Relaxed point defects in AlRu2O6 (P42/mnm)

Each is one defect in a periodic cell, named by the atoms that it adds and removes. Nearby atoms may have rearranged, and its site needn't be the most stable one. Unless it was free, the lattice is the bulk crystal's, which may come from another functional.

One O vacancy (Al10O59Ru20, net moment 0.3 μB), relaxed in r2SCAN:
89
Lattice="0 4.525 8.7646 9.05 4.525 0 -4.525 9.05 0" pbc="T T T"
O 3.19 3.199 0
Al 4.517 4.517 -0.001
O 5.857 5.824 0
O -1.294 7.73 0
O 3.209 7.739 -0.001
Al 4.516 9.054 0.001
O 1.292 10.355 0
O 5.819 10.385 0.001
O 3.154 12.209 0.001
Al 4.393 13.449 0
O 0.871 3.626 1.408
O 5.387 3.638 1.423
O -0.884 5.402 1.421
O 3.649 5.406 1.416
O 8.252 5.449 1.372
Ru -2.259 6.794 1.432
Ru 2.261 6.789 1.434
Ru 6.79 6.798 1.429
O 0.871 8.175 1.427
O 5.4 8.174 1.419
O -3.607 8.254 1.374
O -0.91 9.924 1.414
O 3.633 9.921 1.426
Ru 2.286 2.291 1.464
Ru 2.232 11.291 1.461
Ru -0.006 4.52 2.94
Ru 4.527 4.533 2.946
O 5.93 5.908 2.949
Ru -0.016 9.044 2.947
Ru 4.523 9.053 2.945
O 3.138 12.2 2.945
Ru 4.539 13.594 2.945
O 3.16 3.168 2.991
O 1.384 5.905 2.951
O -1.395 7.663 2.962
O 3.138 7.666 2.959
O 7.666 7.665 2.958
O -3.143 10.438 2.979
O 1.365 10.434 2.981
O 5.899 10.453 2.95
O 0.943 3.578 4.377
O -0.949 5.473 4.372
O 3.576 5.486 4.386
Al 2.253 6.784 4.368
Al 6.792 6.795 4.38
O 0.942 8.101 4.379
O 5.485 8.11 4.373
O -0.959 9.999 4.389
O 3.583 10.015 4.372
Al -2.277 11.307 4.395
Al 2.264 11.32 4.383
Al 6.782 11.31 4.383
O 0.953 12.635 4.39
O 5.47 12.628 4.39
O 3.575 14.526 4.39
Ru 0.015 4.546 5.819
O 1.381 5.915 5.786
O -1.387 7.665 5.803
O 3.158 7.698 5.773
O 7.667 7.672 5.82
Ru -0.007 9.047 5.821
Ru 4.527 9.055 5.817
O 1.387 10.431 5.805
O 5.93 10.431 5.813
O -3.157 10.452 5.822
O -1.394 12.19 5.806
O 3.139 12.187 5.804
Ru -0.013 13.571 5.818
Ru 4.519 13.575 5.822
O 1.37 14.96 5.785
Ru 2.285 6.816 7.3
O 5.388 8.163 7.341
O -0.883 9.929 7.342
O 3.65 9.93 7.346
Ru -2.259 11.32 7.336
Ru 2.26 11.312 7.326
Ru 6.791 11.323 7.333
O 0.873 12.698 7.338
O 5.398 12.698 7.346
O 3.632 14.443 7.34
Ru 2.232 15.816 7.304
O -0.799 5.449 7.391
O 0.871 8.152 7.353
O -3.607 12.781 7.393
O -0.909 14.451 7.351
O -1.323 7.763 8.763
Al -0.001 9.059 8.763
O 1.311 10.362 8.764
Al 0.001 13.575 8.764
